Relaxed surfaces of Cs2In2SiP4 (Ibam)

Miller indices refer to the conventional cell with roughly a = 6.4 Å, b = 11.2 Å, c = 14.3 Å. A slab's termination, or an adsorbate's site, needn't be the most stable one. Unless it was free, the lattice is the bulk crystal's, which may come from another functional.

A (001) slab (8 Cs, 8 In, 16 P and 4 Si atoms), relaxed in r2SCAN+rVV10:
36
Lattice="6.1855 0 0 0 11.1292 0 0 0 31.2152" pbc="T T F"
Cs 1.202 1.322 8.596
Cs 1.891 6.887 8.596
P 4.313 1.318 10.482
P 1.129 4.179 10.499
P 4.965 6.882 10.482
P 1.963 9.743 10.499
In 3.096 3.268 11.818
In 6.182 8.833 11.818
Si 6.157 5.555 11.887
Si 3.121 11.12 11.887
In 6.146 2.299 11.981
In 3.133 7.863 11.981
P 1.92 1.331 13.285
P 4.933 4.25 13.297
P 1.172 6.895 13.285
P 4.346 9.814 13.297
Cs 1.691 4.141 15.552
Cs 1.401 9.706 15.552
Cs 4.784 1.424 15.663
Cs 4.494 6.988 15.663
P 1.84 1.315 17.918
P 5.013 4.234 17.93
P 1.253 6.879 17.918
P 4.265 9.798 17.93
In 3.053 3.266 19.234
In 0.04 8.831 19.234
Si 3.065 0.009 19.328
Si 0.028 5.574 19.328
In 0.003 2.297 19.397
In 3.089 7.861 19.397
P 4.222 1.386 20.717
P 1.221 4.247 20.733
P 5.056 6.95 20.717
P 1.872 9.812 20.733
Cs 4.295 4.242 22.619
Cs 4.984 9.807 22.619

A (123) slab (16 Cs, 16 In, 32 P and 8 Si atoms), relaxed in r2SCAN+rVV10:
72
Lattice="9.775 0 0 -2.4214 16.4632 0 0 0 28.0354" pbc="T T F"
In 0.385 13.723 8.471
Si 2.334 1.27 8.945
P 4.506 1.496 8.926
P 0.799 2.733 8.95
In 1.838 5.011 9.017
Cs 7.875 0.307 9.117
Cs 7.328 4.459 9.114
P 0.228 6.885 9.098
Cs 6.83 8.625 9.074
P 2.872 13.808 9.051
P 3.588 10.29 9.324
P 4.127 6.082 9.375
P -0.071 11.542 9.472
Cs 6.27 12.762 9.453
P -0.835 15.729 9.472
In 2.364 8.067 9.701
Si 2.111 11.849 10.047
In 1.855 15.719 10.361
In 4.589 2.351 11.364
Si 4.219 6.168 11.639
In 3.98 9.945 11.89
P 7.116 2.307 12.138
P 6.431 6.491 12.107
Cs -0.45 9.29 12.241
P 2.16 11.895 12.332
P 2.831 7.766 12.425
P 5.44 15.247 12.432
Cs 0.049 5.333 12.455
Cs -0.979 13.693 12.533
Cs 0.797 1.412 12.593
P 6.167 11.081 12.582
P 4.221 0.1 12.736
P 3.557 4.238 12.678
In 4.357 12.993 12.982
Si 6.439 0.395 13.19
In 6.112 4.231 13.499
In 6.57 7.265 14.536
Si 6.242 11.101 14.845
In 5.903 14.966 15.053
P -1.315 11.396 15.3
P -0.651 7.258 15.358
Cs 2.11 10.084 15.442
P 6.514 0.415 15.453
Cs 1.464 14.266 15.502
P 0.075 3.73 15.611
Cs 2.857 6.163 15.58
P 4.82 12.712 15.604
P -1.675 16.064 15.703
Cs 3.357 2.207 15.795
P 6.25 5.005 15.929
P 5.565 9.19 15.897
In 8.702 1.551 16.145
Si 8.462 5.328 16.396
In 8.092 9.145 16.672
In -1.37 12.241 17.675
Si -1.626 16.111 17.988
In 0.542 3.429 18.335
P 1.32 12.231 18.564
Cs 3.989 15.197 18.583
P 0.556 16.417 18.563
P 9.093 1.206 18.711
P 8.554 5.415 18.661
P 2.678 4.611 18.937
Cs 5.353 7.037 18.921
Cs 4.806 11.189 18.919
Cs 5.851 2.871 18.962
In 1.069 6.485 19.018
P 7.388 14.151 18.985
P 2.107 8.763 19.085
P 8.175 10.001 19.109
Si 0.572 10.226 19.09
In 0.1 14.236 19.565

A (123) slab (16 Cs, 16 In, 32 P and 8 Si atoms), relaxed in r2SCAN+rVV10 with the first 36 atoms held:
72
Lattice="9.775 0 0 -2.4214 16.4632 0 0 0 32.0332" pbc="T T F"
In 0.22 13.859 13.362
Si 2.31 1.226 13.637
In 1.98 5.056 13.912
P 4.512 1.549 14.113
P 2.761 13.828 14.179
Cs 7.924 0.297 14.334
P 0.197 7 14.324
P 0.868 2.816 14.39
Cs 7.353 4.377 14.368
P 4.192 6.152 14.536
Cs 6.811 8.775 14.492
P 3.521 10.336 14.47
Cs 6.24 12.855 14.526
P -0.123 11.603 14.747
P -0.794 15.787 14.681
In 2.409 8.095 14.948
Si 2.078 11.926 15.223
In 1.747 15.756 15.498
In 4.598 2.332 16.535
Si 4.267 6.162 16.81
In 3.937 9.992 17.085
P 6.469 6.485 17.286
P 7.14 2.301 17.352
Cs 0.106 5.233 17.507
Cs -0.465 9.313 17.541
P 2.154 11.936 17.497
P 2.825 7.752 17.563
P 5.478 15.272 17.643
Cs 0.843 1.327 17.699
P 6.149 11.087 17.709
Cs -1.007 13.711 17.665
P 4.256 0.075 17.92
P 3.584 4.26 17.854
In 4.366 13.031 18.121
Si 6.457 0.398 18.396
In 6.126 4.229 18.671
P 6.819 10.838 9.626
In 8.293 8.774 10.089
Si 7.539 12.692 10.752
P -0.055 13.24 10.852
P 6.194 14.436 10.866
P 0.912 8.954 11.007
Cs 3.469 11.832 11.117
In -1.456 15.641 11.05
Cs 2.841 15.886 11.099
Cs 4.739 3.896 11.274
Cs 4.34 7.95 11.348
P 2.224 1.251 11.363
P 1.595 5.376 11.365
P 7.754 6.73 11.365
In -0.009 3.095 11.642
P 6.924 10.854 11.879
Si 0.151 6.97 12.02
In -0.217 10.693 12.417
In 6.563 7.395 19.617
Si 6.195 11.117 20.014
P -0.579 7.234 20.154
In 6.354 14.993 20.392
P 6.543 0.373 20.67
Cs 2.006 10.138 20.685
P -1.408 11.357 20.668
P 4.751 12.712 20.668
Cs 1.607 14.192 20.759
Cs 3.505 2.202 20.934
Cs 2.877 6.256 20.916
In 7.802 2.446 20.983
P 5.434 9.134 21.026
P 0.151 3.652 21.167
P 6.401 4.848 21.181
Si 8.582 5.395 21.281
In 7.828 9.313 21.945
P -0.474 7.25 22.407

A (123) slab (24 Cs, 24 In, 48 P and 12 Si atoms), relaxed in r2SCAN+rVV10 with the first 36 atoms held:
108
Lattice="9.775 0 0 -2.4214 16.4632 0 0 0 38.3792" pbc="T T F"
In 4.598 2.332 16.535
Si 4.267 6.162 16.81
In 3.937 9.992 17.085
P 6.469 6.485 17.286
P 7.14 2.301 17.352
Cs 0.106 5.233 17.507
Cs -0.465 9.313 17.541
P 2.154 11.936 17.497
P 2.825 7.752 17.563
P 5.478 15.272 17.643
Cs 0.843 1.327 17.699
P 6.149 11.087 17.709
Cs -1.007 13.711 17.665
P 4.256 0.075 17.92
P 3.584 4.26 17.854
In 4.366 13.031 18.121
Si 6.457 0.398 18.396
In 6.126 4.229 18.671
In 6.555 7.268 19.708
Si 6.225 11.098 19.983
In 5.894 14.928 20.258
P -0.678 7.237 20.525
P -1.349 11.421 20.459
P 6.532 0.409 20.67
Cs 2.063 10.169 20.68
P 4.782 12.688 20.736
Cs 1.492 14.249 20.714
Cs 3.371 2.183 20.838
P 0.081 3.744 20.816
Cs 2.8 6.263 20.872
P -1.669 16.023 20.882
P 5.541 9.195 21.027
P 6.213 5.011 21.093
In 8.745 1.504 21.294
Si 8.414 5.334 21.569
In 8.083 9.164 21.844
P 6.701 10.879 9.792
In 8.195 8.824 10.128
Si 7.476 12.725 10.894
P -0.119 13.278 10.908
P 0.836 8.986 10.991
P 6.143 14.476 11.03
Cs 3.404 11.869 11.149
Cs 2.747 15.908 11.134
In -1.472 15.649 11.164
Cs 4.725 3.939 11.305
P 1.503 5.371 11.321
P 7.689 6.743 11.346
P 2.142 1.326 11.373
Cs 4.274 7.985 11.388
In -0.08 3.087 11.678
Si 0.089 6.994 11.987
P 6.883 10.885 12.046
In -0.281 10.62 12.523
In 0.212 13.797 13.433
Si 2.273 1.309 13.646
In 1.865 5.031 13.839
P 4.511 1.571 14.09
P 2.738 13.835 14.164
Cs 7.982 0.45 14.259
P 0.141 7.074 14.285
Cs 7.385 4.516 14.372
P 0.874 2.813 14.518
P 4.12 6.117 14.536
P 3.5 10.325 14.463
Cs 6.71 8.638 14.608
Cs 6.176 13.051 14.634
P -0.806 15.808 14.653
P -0.129 11.617 14.81
In 2.379 8.06 14.952
Si 2.101 11.918 15.236
In 1.744 15.795 15.476
In -1.259 12.165 22.904
Si -1.617 16.041 23.144
In 0.527 3.436 23.428
P 0.614 16.342 23.569
P 1.291 12.152 23.726
Cs 4.084 14.908 23.745
Cs 5.971 2.858 23.771
P 8.562 5.379 23.843
P 9.182 1.171 23.916
P 2.032 8.683 23.861
Cs 5.296 6.98 24.007
P 2.765 4.422 24.094
Cs 4.7 11.046 24.12
P 7.522 14.124 24.216
P 8.17 9.926 24.289
In 1.041 6.465 24.54
Si 0.633 10.187 24.734
In 0.273 14.163 24.946
In 3.187 0.876 25.856
P 5.799 0.611 26.334
Si 2.817 4.502 26.392
In 2.987 8.409 26.701
Cs 8.407 3.511 26.991
P 4.992 4.753 27.033
P 0.764 10.171 27.006
P 1.404 6.125 27.058
Cs 7.957 7.557 27.074
Cs 7.513 12.051 27.246
In 1.957 12.31 27.215
Cs 6.856 16.09 27.23
P 4.117 13.483 27.35
P 2.071 2.51 27.388
P 0.604 14.681 27.471
Si 2.784 15.234 27.486
In 4.487 2.672 28.252
P 5.98 0.617 28.587

A (112) slab (12 Cs, 12 In, 24 P and 6 Si atoms), relaxed in r2SCAN+rVV10:
54
Lattice="9.775 0 0 -4.3784 11.9561 0 0 0 29.4874" pbc="T T F"
P 5.17 4.757 8.554
Cs 1.712 5.673 8.597
Si 5.787 6.836 8.698
P -1.775 7.08 8.749
P 4.242 8.265 9.116
In 7.454 4.597 9.533
Cs 0.983 9.865 9.615
In 5.217 10.503 9.635
P 8.031 0.423 10.182
P -2.248 11.354 10.339
Cs 4.727 1.931 10.794
In 0.399 1.227 11.22
In -1.66 7.218 11.312
P 1.594 3.501 11.423
P 7.759 4.64 12.023
P 0.854 6.98 12.065
Cs 4.302 5.974 12.203
Si -2.115 10.81 12.543
Si 0.195 4.851 12.562
Cs 3.512 9.788 13.045
P -2.75 8.676 13.073
P 0.098 11.004 13.076
P 0.868 0.196 13.726
In 1.987 2.465 13.834
In -0.195 8.467 13.865
Cs 7.321 1.678 13.987
P 4.189 3.373 14.738
P 0.2 4.255 14.75
Cs 6.842 5.949 15.5
In 0.205 11.117 15.622
In 2.402 5.163 15.654
P 3.521 7.431 15.761
P -0.088 8.58 16.412
Cs -3.502 9.796 16.443
P 2.76 10.908 16.414
Si 4.193 2.777 16.925
Si 2.125 8.774 16.944
Cs 0.087 1.654 17.285
P 3.535 0.648 17.423
P 6.405 2.988 17.464
P 2.795 4.127 18.065
In 6.049 0.41 18.176
In 3.989 6.401 18.267
Cs -0.338 5.697 18.694
P 2.259 8.229 19.148
P 6.132 7.205 19.305
In 4.568 9.081 19.852
Cs -0.973 9.718 19.873
In 6.71 3.031 19.955
P 5.543 11.319 20.371
P 6.163 0.548 20.739
Si 8.377 0.792 20.789
Cs 2.677 1.955 20.89
P -0.781 2.871 20.933

A (103) slab (12 Cs, 12 In, 24 P and 6 Si atoms), relaxed in r2SCAN+rVV10:
54
Lattice="11.1292 0 0 -5.5646 11.8788 0 0 0 26.7275" pbc="T T F"
P 5.706 2.919 7.974
P 1.671 6.248 8.125
Cs 1.336 9.997 8.23
In 7.234 4.695 8.527
In 3.621 4.316 8.594
P 6.849 7.178 8.587
Cs -4.083 10.717 8.593
Si 0.474 4.586 8.912
P 1.527 2.732 8.952
P -1.493 4.746 9.943
P 4.263 9.003 10.158
In -2.298 7.167 10.263
Cs 9.717 1.189 10.426
In 2.41 7.081 10.437
Si 5.58 7.166 10.477
P -1.318 9.529 10.498
Cs 4.175 1.297 10.82
P 4.263 5.364 10.925
P 1.403 11.383 11.978
P 6.994 7.198 12.264
Si 0.031 9.602 12.335
Cs 6.973 3.511 12.361
In -3.216 9.551 12.367
In 3.284 9.55 12.422
Cs 1.411 3.743 12.54
P -4.289 11.867 12.529
P 1.314 7.755 12.663
P 9.816 1.908 14.065
Cs -1.411 5.92 14.187
P -1.276 9.675 14.199
In 7.845 0.112 14.305
In 3.216 0.111 14.36
Si 11.098 0.06 14.392
Cs 4.156 6.152 14.367
P 4.136 2.465 14.464
P 4.162 10.159 14.75
P 6.867 4.298 15.802
Cs 6.954 8.365 15.908
P 1.318 0.134 16.23
Si 5.55 2.497 16.251
In 8.719 2.582 16.29
Cs 1.412 8.473 16.301
In 2.298 2.495 16.465
P 6.866 0.66 16.569
P 1.493 4.917 16.784
Si -0.474 5.077 17.815
P -1.527 6.931 17.776
P 4.281 2.485 18.141
In 7.508 5.347 18.133
Cs -1.481 10.824 18.135
In 3.895 4.967 18.2
Cs 4.229 11.544 18.498
P 9.458 3.415 18.603
P 5.423 6.744 18.753
